Relaxed crystal structures

AlVO4 (I-4), relaxed in r2SCAN:
{"group": "I-4", "cell": {"a": 5.547, "c": 7.937}, "sites": [["Al", "2a", 0, 0, 0], ["V", "2c", 0, 0.5, 0.25], ["O", "8g", 0.0439, 0.2536, 0.1267]]}

NaAlWO5 (Cc), relaxed in r2SCAN:
{"group": "Cc", "cell": {"a": 6.764, "b": 8.773, "c": 7.497, "beta": 116.24}, "sites": [["Na", "4a", 0, 0.1666, 0.255], ["W", "4a", 0.5017, 0.0087, 0.5127], ["Al", "4a", 0.0021, 0.1874, 0.7342], ["O", "4a", 0.5019, 0.0712, 0.7381], ["O", "4a", 0.2084, 0.0638, 0.8926], ["O", "4a", 0.7973, 0.0619, 0.5774], ["O", "4a", 0.4063, 0.1952, 0.3707], ["O", "4a", 0.5988, 0.1954, 0.0989]]}

AgAlWO5 (Cc), relaxed in r2SCAN:
{"group": "Cc", "cell": {"a": 6.886, "b": 8.804, "c": 7.608, "beta": 116.75}, "sites": [["Ag", "4a", 0, 0.1612, 0.25], ["W", "4a", 0.5077, 0.0141, 0.464], ["Al", "4a", 0.0103, 0.1867, 0.6834], ["O", "4a", 0.5075, 0.0724, 0.6864], ["O", "4a", 0.2217, 0.0663, 0.8395], ["O", "4a", 0.8018, 0.0627, 0.5316], ["O", "4a", 0.4207, 0.1943, 0.3189], ["O", "4a", 0.6033, 0.1934, 0.051]]}

NaAlMoO5 (Cc), relaxed in r2SCAN:
{"group": "Cc", "cell": {"a": 6.73, "b": 8.742, "c": 7.625, "beta": 116.91}, "sites": [["Na", "4a", 0, 0.1626, 0.258], ["Mo", "4a", 0.5006, 0.0124, 0.5077], ["Al", "4a", 0.0013, 0.1919, 0.7216], ["O", "4a", 0.5007, 0.0773, 0.7223], ["O", "4a", 0.2091, 0.068, 0.8833], ["O", "4a", 0.7963, 0.0642, 0.564], ["O", "4a", 0.4, 0.1909, 0.3519], ["O", "4a", 0.6031, 0.1928, 0.0908]]}

LiAlWO5 (Cc), relaxed in r2SCAN:
{"group": "Cc", "cell": {"a": 6.261, "b": 8.819, "c": 7.502, "beta": 115.9}, "sites": [["Li", "4a", 0, 0.1804, 0.255], ["W", "4a", 0.4955, 0.0134, 0.5134], ["Al", "4a", -0.0027, 0.203, 0.7302], ["O", "4a", 0.4953, 0.0887, 0.7322], ["O", "4a", 0.1965, 0.0792, 0.9063], ["O", "4a", 0.7946, 0.083, 0.5486], ["O", "4a", 0.3559, 0.1816, 0.3398], ["O", "4a", 0.637, 0.1786, 0.1223]]}

KAlWO5 (Cc), relaxed in r2SCAN:
{"group": "Cc", "cell": {"a": 7.005, "b": 9.07, "c": 7.5, "beta": 116.54}, "sites": [["K", "4a", 0, 0.1693, 0.245], ["W", "4a", 0.5001, 0.0046, 0.5117], ["Al", "4a", 0.0009, 0.189, 0.741], ["O", "4a", 0.4984, 0.0559, 0.7414], ["O", "4a", 0.2142, 0.0691, 0.8874], ["O", "4a", 0.7881, 0.0683, 0.5951], ["O", "4a", 0.4183, 0.1933, 0.3835], ["O", "4a", 0.5852, 0.1936, 0.0996]]}

AlReO5 (Cc), relaxed in r2SCAN:
{"group": "Cc", "cell": {"a": 7.64, "b": 7.262, "c": 7.975, "beta": 122.06}, "sites": [["Re", "4a", 0.502, 0.0215, 0.519], ["Al", "4a", 0.0049, 0.1206, 0.7249], ["O", "4a", 0.5017, 0.0959, 0.7208], ["O", "4a", 0.2246, -0.0169, 0.8277], ["O", "4a", 0.7794, -0.0098, 0.6218], ["O", "4a", 0.5167, 0.2393, 0.411], ["O", "4a", 0.4868, 0.2275, 0.0458]]}

NaAlWO5 (Cc), relaxed in PBEsol:
{"group": "Cc", "cell": {"a": 6.789, "b": 8.796, "c": 7.488, "beta": 116.25}, "sites": [["Na", "4a", 0, 0.1678, 0.252], ["W", "4a", 0.5015, 0.008, 0.5094], ["Al", "4a", 0.0017, 0.1877, 0.7321], ["O", "4a", 0.5017, 0.0687, 0.7373], ["O", "4a", 0.2088, 0.0638, 0.8902], ["O", "4a", 0.7966, 0.0615, 0.5765], ["O", "4a", 0.4071, 0.1954, 0.3705], ["O", "4a", 0.5982, 0.1959, 0.0954]]}
